Relaxed structures: Al0.1875Ga0.8125N/Al0.3125Ga0.6875N on Al0.1875Ga0.8125N(0001)

Each layer is strained to the substrate's lattice, and an alloy is one quasirandom cell.

A superlattice of the two layers (Al11Ga37N48), relaxed in r2SCAN:
96
Lattice="6.334 0 0 -3.167 5.4854 0 0 0 30.7827" pbc="T T T"
N -0.004 1.829 0.582
N 3.169 1.869 0.656
N -1.618 4.551 0.665
N 1.618 4.554 0.66
Ga 1.578 0.919 1.261
Ga 4.755 0.918 1.267
Ga 0 3.651 1.265
Al 3.166 3.657 1.269
N 1.58 0.917 3.21
N 4.753 0.916 3.214
N 0 3.655 3.216
N 3.166 3.658 3.163
Ga 3.166 1.835 3.839
Ga -1.59 4.57 3.84
Ga 1.589 4.57 3.843
Ga 0 1.828 3.855
N 0 1.827 5.803
N 3.166 1.829 5.789
N -1.585 4.574 5.796
N 1.585 4.574 5.798
Ga 1.586 0.917 6.445
Ga 4.748 0.918 6.445
Ga -0.001 3.658 6.435
Ga 3.167 3.655 6.434
N 1.586 0.953 8.408
N 4.747 0.953 8.407
N -0.001 3.619 8.387
N 3.167 3.616 8.379
Al 0 1.826 8.987
Al 3.167 1.83 8.998
Ga -1.587 4.57 9.005
Ga 1.586 4.569 9.002
N 0 1.828 10.873
N 3.166 1.87 10.893
N -1.619 4.551 10.956
N 1.619 4.55 10.951
Ga 1.584 0.922 11.541
Ga 4.749 0.921 11.537
Al 3.165 3.648 11.55
Ga 0.001 3.649 11.551
N 3.164 3.65 13.447
N 1.584 0.919 13.493
N 4.749 0.916 13.485
N 0.002 3.651 13.499
Ga -0.003 1.824 14.137
Ga 3.169 1.83 14.13
Ga -1.59 4.568 14.112
Ga 1.589 4.571 14.124
N -0.035 1.806 16.088
N 3.202 1.806 16.09
N -1.584 4.571 16.064
N 1.584 4.611 16.086
Ga 1.582 0.915 16.708
Al 4.753 0.914 16.703
Ga 0.001 3.654 16.703
Ga 3.166 3.655 16.701
N 4.786 0.934 18.605
N 3.169 3.656 18.645
N 1.551 0.933 18.663
N 0.001 3.617 18.657
Al -0.005 1.825 19.256
Ga 3.174 1.823 19.27
Ga -1.579 4.571 19.277
Ga 1.582 4.577 19.264
N -0.002 1.829 21.152
N 3.169 1.827 21.223
N -1.581 4.57 21.224
N 1.581 4.572 21.212
Ga 1.573 0.919 21.844
Ga 4.761 0.916 21.846
Ga 0.002 3.647 21.851
Ga 3.165 3.659 21.854
N 1.545 0.898 23.801
N 4.79 0.895 23.795
N 0.003 3.652 23.82
N 3.164 3.696 23.81
Al -0.002 1.828 24.394
Ga 3.17 1.825 24.396
Al -1.581 4.572 24.379
Al 1.581 4.575 24.391
N -0.036 1.809 26.283
N 3.201 1.806 26.343
N -1.58 4.574 26.264
N 1.58 4.615 26.284
Ga 1.575 0.913 26.931
Al 4.759 0.912 26.927
Ga 0.001 3.656 26.922
Ga 3.166 3.665 26.916
N 4.788 0.933 28.827
N 1.549 0.933 28.884
N 0.001 3.62 28.878
N 3.167 3.661 28.854
Al -0.005 1.827 29.474
Ga 3.175 1.828 29.483
Ga -1.584 4.571 29.497
Ga 1.585 4.578 29.489
